Relaxed surfaces of CaNi4Zn8 (I4/mmm)

Miller indices refer to the conventional cell with roughly a = 8.5 Å, c = 4.9 Å. A slab's termination, or an adsorbate's site, needn't be the most stable one. Unless it was free, the lattice is the bulk crystal's, which may come from another functional.

A (100) slab (3 Ca, 12 Ni and 24 Zn atoms), relaxed in r2SCAN with the first 19 atoms held:
39
Lattice="5.0091 0 0 0 8.4697 0 0 0 26.368" pbc="T T F"
Ca 2.505 4.235 5.939
Zn 0 2.27 6.291
Zn 0 6.2 6.291
Zn 2.505 1.291 6.404
Zn 2.505 7.179 6.404
Zn 0 0 7.574
Zn 0 4.235 8.13
Ni 1.249 2.122 8.405
Ni 3.76 2.122 8.405
Ni 1.249 6.347 8.405
Ni 3.76 6.347 8.405
Zn 2.505 0 8.69
Zn 2.505 4.235 9.001
Ca 0 0 10.495
Zn 2.505 1.924 10.495
Zn 0 2.878 10.495
Zn 0 5.591 10.495
Zn 2.505 6.546 10.495
Zn 2.505 4.235 11.851
Zn 2.505 0 12.401
Ni 1.245 2.119 12.614
Ni 3.764 2.119 12.614
Ni 1.245 6.351 12.614
Ni 3.764 6.351 12.614
Zn 0 4.235 12.792
Zn 0 0 13.355
Zn 2.505 1.35 14.683
Zn 0 2.277 14.719
Zn 0 6.192 14.719
Zn 2.505 7.12 14.683
Ca 2.505 4.235 14.767
Ni 1.288 2.148 16.713
Ni 3.721 2.148 16.713
Ni 1.288 6.322 16.713
Ni 3.721 6.322 16.713
Zn 0 0 16.819
Zn 0 4.235 16.88
Zn 2.505 0 17.012
Zn 2.505 4.235 17.55

A (100) slab (3 Ca, 12 Ni and 24 Zn atoms), relaxed in r2SCAN with the first 20 atoms held:
39
Lattice="5.0091 0 0 0 8.4697 0 0 0 26.368" pbc="T T F"
Zn 2.505 4.235 6.314
Zn 2.505 0 6.852
Zn 0 0 7.049
Zn 0 4.235 6.987
Ni 1.287 2.148 7.154
Ni 3.722 2.148 7.154
Ni 1.287 6.322 7.154
Ni 3.722 6.322 7.154
Ca 2.505 4.235 9.097
Zn 2.505 1.35 9.18
Zn 0 2.281 9.151
Zn 0 6.189 9.151
Zn 2.505 7.12 9.18
Zn 0 0 10.495
Zn 0 4.235 11.062
Ni 1.252 2.117 11.256
Ni 3.757 2.117 11.256
Ni 1.252 6.352 11.256
Ni 3.757 6.352 11.256
Zn 2.505 0 11.449
Zn 2.505 4.235 12.017
Ca 0 0 13.394
Zn 2.505 1.954 13.355
Zn 0 2.886 13.377
Zn 0 5.584 13.377
Zn 2.505 6.516 13.355
Zn 2.505 4.235 14.875
Zn 2.505 0 15.168
Ni 1.25 2.12 15.456
Ni 3.759 2.12 15.456
Ni 1.25 6.349 15.456
Ni 3.759 6.349 15.456
Zn 0 4.235 15.743
Zn 0 0 16.304
Zn 2.505 1.291 17.458
Zn 2.505 7.179 17.458
Zn 0 2.274 17.571
Zn 0 6.196 17.571
Ca 2.505 4.235 17.935

A (100) slab with C added as an adsorbate (1 C, 6 Ca, 24 Ni and 48 Zn atoms), relaxed in r2SCAN with the first 40 atoms held:
79
Lattice="5.0091 8.4697 0 -5.0091 8.4697 0 0 0 26.368" pbc="T T F"
Zn -2.505 4.235 6.314
Zn 2.505 4.235 6.314
Zn -2.505 8.47 6.852
Zn 2.505 8.47 6.852
Zn 0 0 7.049
Zn 0 4.235 6.987
Zn 0 8.47 7.049
Zn 0 12.705 6.987
Ni -3.722 6.322 7.154
Ni -1.287 6.322 7.154
Ni 1.287 6.322 7.154
Ni 3.722 6.322 7.154
Ni -3.722 10.617 7.154
Ni -1.287 10.617 7.154
Ni 1.287 10.617 7.154
Ni 3.722 10.617 7.154
Ca -2.505 4.235 9.097
Ca 2.505 4.235 9.097
Zn 0 2.281 9.151
Zn 0 6.189 9.151
Zn -2.505 7.12 9.18
Zn 2.505 7.12 9.18
Zn -2.505 9.82 9.18
Zn 2.505 9.82 9.18
Zn 0 10.751 9.151
Zn 0 14.658 9.151
Zn 0 0 10.495
Zn 0 8.47 10.495
Zn 0 4.235 11.062
Zn 0 12.705 11.062
Ni -1.252 2.117 11.256
Ni 1.252 2.117 11.256
Ni -3.757 6.352 11.256
Ni -1.252 6.352 11.256
Ni 1.252 6.352 11.256
Ni 3.757 6.352 11.256
Ni -1.252 10.587 11.256
Ni 1.252 10.587 11.256
Zn -2.505 8.47 11.449
Zn 2.505 8.47 11.449
Zn -2.502 4.235 11.988
Zn 2.502 4.235 11.988
Zn -2.504 6.508 13.346
Zn 2.504 6.508 13.346
Zn -2.505 10.431 13.346
Zn 2.505 10.431 13.346
Ca 0 -0.002 13.398
Zn 0 2.879 13.369
Zn 0 5.591 13.369
Ca 0 8.471 13.398
Zn 0 11.368 13.395
Zn 0 14.041 13.395
Zn -2.483 4.235 14.874
Zn 2.483 4.235 14.874
Zn -2.505 8.47 15.125
Zn 2.505 8.47 15.125
Ni -1.24 2.105 15.44
Ni 1.24 2.105 15.44
Ni -3.765 6.381 15.426
Ni -1.24 6.364 15.44
Ni 1.24 6.364 15.44
Ni 3.765 6.381 15.426
Ni -1.244 10.558 15.426
Ni 1.244 10.558 15.426
Zn 0 4.235 15.746
Zn 0 12.705 15.757
Zn 0 8.53 16.351
Zn 0 16.879 16.351
Zn -2.478 7.185 17.406
Zn 2.478 7.185 17.406
Zn -2.531 9.754 17.406
Zn 2.531 9.754 17.406
Zn 0 2.251 17.553
Zn 0 6.219 17.553
Zn 0 10.772 17.604
Zn 0 14.637 17.604
C 0 12.705 17.895
Ca -2.471 12.705 17.995
Ca 2.471 12.705 17.995

A (100) slab with C added as an adsorbate (1 C, 6 Ca, 24 Ni and 48 Zn atoms), relaxed in r2SCAN with the first 38 atoms held:
79
Lattice="5.0091 8.4697 0 -5.0091 8.4697 0 0 0 26.368" pbc="T T F"
Ca -2.505 4.235 5.939
Ca 2.505 4.235 5.939
Zn 0 2.27 6.291
Zn 0 6.2 6.291
Zn 0 10.74 6.291
Zn 0 14.669 6.291
Zn -2.505 7.179 6.404
Zn 2.505 7.179 6.404
Zn -2.505 9.76 6.404
Zn 2.505 9.76 6.404
Zn 0 0 7.574
Zn 0 8.47 7.574
Zn 0 4.235 8.13
Zn 0 12.705 8.13
Ni -1.249 2.122 8.405
Ni 1.249 2.122 8.405
Ni -1.249 6.347 8.405
Ni 1.249 6.347 8.405
Ni -1.249 10.592 8.405
Ni 1.249 10.592 8.405
Ni -1.249 14.817 8.405
Ni 1.249 14.817 8.405
Zn -2.505 8.47 8.69
Zn 2.505 8.47 8.69
Zn -2.505 4.235 9.001
Zn 2.505 4.235 9.001
Ca 0 0 10.495
Zn 0 2.878 10.495
Zn 0 5.591 10.495
Zn -2.505 6.546 10.495
Zn 2.505 6.546 10.495
Ca 0 8.47 10.495
Zn -2.505 10.393 10.495
Zn 2.505 10.393 10.495
Zn 0 11.348 10.495
Zn 0 14.061 10.495
Zn -2.505 4.235 11.851
Zn 2.505 4.235 11.851
Zn -2.504 8.479 12.385
Zn 2.505 8.469 12.386
Ni -1.245 2.123 12.601
Ni 1.246 2.123 12.603
Ni 1.246 6.347 12.598
Ni -1.242 6.358 12.59
Ni -1.245 10.593 12.604
Ni 1.247 10.592 12.602
Ni -1.245 14.816 12.598
Ni 1.243 14.828 12.59
Zn -0.013 4.236 12.808
Zn 0.014 12.706 12.809
Zn 0.006 8.473 13.353
Zn 5.004 8.473 13.353
Zn -2.503 7.145 14.63
Zn 2.506 9.792 14.649
Zn 0.001 2.283 14.695
Zn -0.003 6.183 14.685
Zn 2.506 7.124 14.658
Zn -2.502 9.843 14.675
Zn 0.004 10.753 14.696
Zn 0.006 14.652 14.685
Ca 2.506 4.251 14.758
Ca -2.503 4.242 14.917
Ni 1.272 2.195 16.708
Ni 1.267 6.313 16.692
Ni -3.741 6.46 16.673
Ni -1.264 6.461 16.674
Ni 1.262 10.565 16.75
Ni 3.755 10.56 16.747
Ni -1.267 10.666 16.709
Ni -1.265 14.783 16.692
Zn 0.005 0.017 16.828
Zn 0 8.489 16.828
Zn -0.053 4.278 16.922
Zn 0.055 12.749 16.919
Zn 2.507 8.4 16.987
Zn -2.502 8.553 17.04
Zn 2.506 4.264 17.546
C 2.512 11.498 17.557
Zn -2.505 4.939 17.981

A (100) slab (6 Ca, 24 Ni and 48 Zn atoms), relaxed in r2SCAN with the first 38 atoms held:
78
Lattice="5.0091 8.4697 0 -5.0091 8.4697 0 0 0 26.368" pbc="T T F"
Ca -2.505 4.235 5.939
Ca 2.505 4.235 5.939
Zn 0 2.27 6.291
Zn 0 6.2 6.291
Zn 0 10.74 6.291
Zn 0 14.669 6.291
Zn -2.505 7.179 6.404
Zn 2.505 7.179 6.404
Zn -2.505 9.76 6.404
Zn 2.505 9.76 6.404
Zn 0 0 7.574
Zn 0 8.47 7.574
Zn 0 4.235 8.13
Zn 0 12.705 8.13
Ni -1.249 2.122 8.405
Ni 1.249 2.122 8.405
Ni -1.249 6.347 8.405
Ni 1.249 6.347 8.405
Ni -1.249 10.592 8.405
Ni 1.249 10.592 8.405
Ni -1.249 14.817 8.405
Ni 1.249 14.817 8.405
Zn -2.505 8.47 8.69
Zn 2.505 8.47 8.69
Zn -2.505 4.235 9.001
Zn 2.505 4.235 9.001
Ca 0 0 10.495
Zn 0 2.878 10.495
Zn 0 5.591 10.495
Zn -2.505 6.546 10.495
Zn 2.505 6.546 10.495
Ca 0 8.47 10.495
Zn -2.505 10.393 10.495
Zn 2.505 10.393 10.495
Zn 0 11.348 10.495
Zn 0 14.061 10.495
Zn -2.505 4.235 11.851
Zn 2.505 4.235 11.851
Zn -2.505 8.472 12.399
Zn 2.504 8.472 12.399
Ni -1.244 2.121 12.607
Ni 1.244 2.121 12.607
Ni -1.244 6.352 12.607
Ni 1.244 6.352 12.607
Ni -1.244 10.591 12.607
Ni 1.244 10.591 12.607
Ni -1.244 14.822 12.607
Ni 1.244 14.821 12.607
Zn 0 4.237 12.8
Zn 0 12.706 12.8
Zn 0 0.002 13.359
Zn 0 8.472 13.359
Zn 0 2.29 14.71
Zn 0 6.187 14.709
Zn -2.505 7.124 14.672
Zn 2.505 7.125 14.672
Zn -2.505 9.824 14.673
Zn 2.504 9.824 14.673
Zn 0 10.759 14.71
Zn 0 14.657 14.709
Ca -2.505 4.239 14.758
Ca 2.504 4.24 14.758
Ni -3.724 6.333 16.708
Ni -1.285 6.333 16.708
Ni 1.285 6.334 16.708
Ni 3.724 6.334 16.708
Ni -3.723 10.623 16.709
Ni -1.286 10.623 16.709
Ni 1.286 10.623 16.709
Ni 3.723 10.623 16.709
Zn 0 0.009 16.862
Zn 0 4.243 16.867
Zn 0 8.478 16.862
Zn 0 12.713 16.867
Zn -2.505 8.478 17.015
Zn 2.504 8.478 17.016
Zn -2.505 4.244 17.542
Zn 2.504 4.244 17.542

A (100) slab with O added as an adsorbate (6 Ca, 24 Ni, 1 O and 48 Zn atoms), relaxed in r2SCAN with the first 40 atoms held:
79
Lattice="5.0091 8.4697 0 -5.0091 8.4697 0 0 0 26.368" pbc="T T F"
Zn -2.505 4.235 6.314
Zn 2.505 4.235 6.314
Zn -2.505 8.47 6.852
Zn 2.505 8.47 6.852
Zn 0 0 7.049
Zn 0 4.235 6.987
Zn 0 8.47 7.049
Zn 0 12.705 6.987
Ni -3.722 6.322 7.154
Ni -1.287 6.322 7.154
Ni 1.287 6.322 7.154
Ni 3.722 6.322 7.154
Ni -3.722 10.617 7.154
Ni -1.287 10.617 7.154
Ni 1.287 10.617 7.154
Ni 3.722 10.617 7.154
Ca -2.505 4.235 9.097
Ca 2.505 4.235 9.097
Zn 0 2.281 9.151
Zn 0 6.189 9.151
Zn -2.505 7.12 9.18
Zn 2.505 7.12 9.18
Zn -2.505 9.82 9.18
Zn 2.505 9.82 9.18
Zn 0 10.751 9.151
Zn 0 14.658 9.151
Zn 0 0 10.495
Zn 0 8.47 10.495
Zn 0 4.235 11.062
Zn 0 12.705 11.062
Ni -1.252 2.117 11.256
Ni 1.252 2.117 11.256
Ni -3.757 6.352 11.256
Ni -1.252 6.352 11.256
Ni 1.252 6.352 11.256
Ni 3.757 6.352 11.256
Ni -1.252 10.587 11.256
Ni 1.252 10.587 11.256
Zn -2.505 8.47 11.449
Zn 2.505 8.47 11.449
Zn -2.499 12.705 12.005
Zn 2.499 12.705 12.005
Zn 0 2.845 13.34
Zn 0 5.625 13.34
Zn -2.506 6.514 13.358
Zn 2.506 6.514 13.358
Ca 0 8.493 13.395
Zn -2.503 10.427 13.358
Zn 2.503 10.427 13.358
Zn 0 11.361 13.376
Zn 0 14.049 13.376
Ca 0 16.917 13.395
Zn -2.467 12.706 14.97
Zn 2.467 12.706 14.97
Zn -2.505 8.471 15.162
Zn 2.505 8.471 15.162
Ni -1.245 2.129 15.442
Ni 1.245 2.129 15.442
Ni -1.245 6.343 15.441
Ni 1.245 6.343 15.441
Ni -1.232 10.569 15.448
Ni 1.232 10.569 15.448
Ni -1.232 14.842 15.448
Ni 1.232 14.842 15.448
Zn 0 4.236 15.567
Zn 0 12.706 15.767
Zn 0 0.035 16.326
Zn 0 8.438 16.327
Zn -2.515 7.151 17.423
Zn 2.515 7.151 17.423
Zn -2.494 9.792 17.424
Zn 2.494 9.792 17.424
Zn 0 2.33 17.543
Zn 0 6.144 17.544
Zn 0 10.775 17.576
Zn 0 14.639 17.577
Ca -2.245 4.237 18.133
Ca 2.245 4.237 18.133
O 0 4.236 18.361
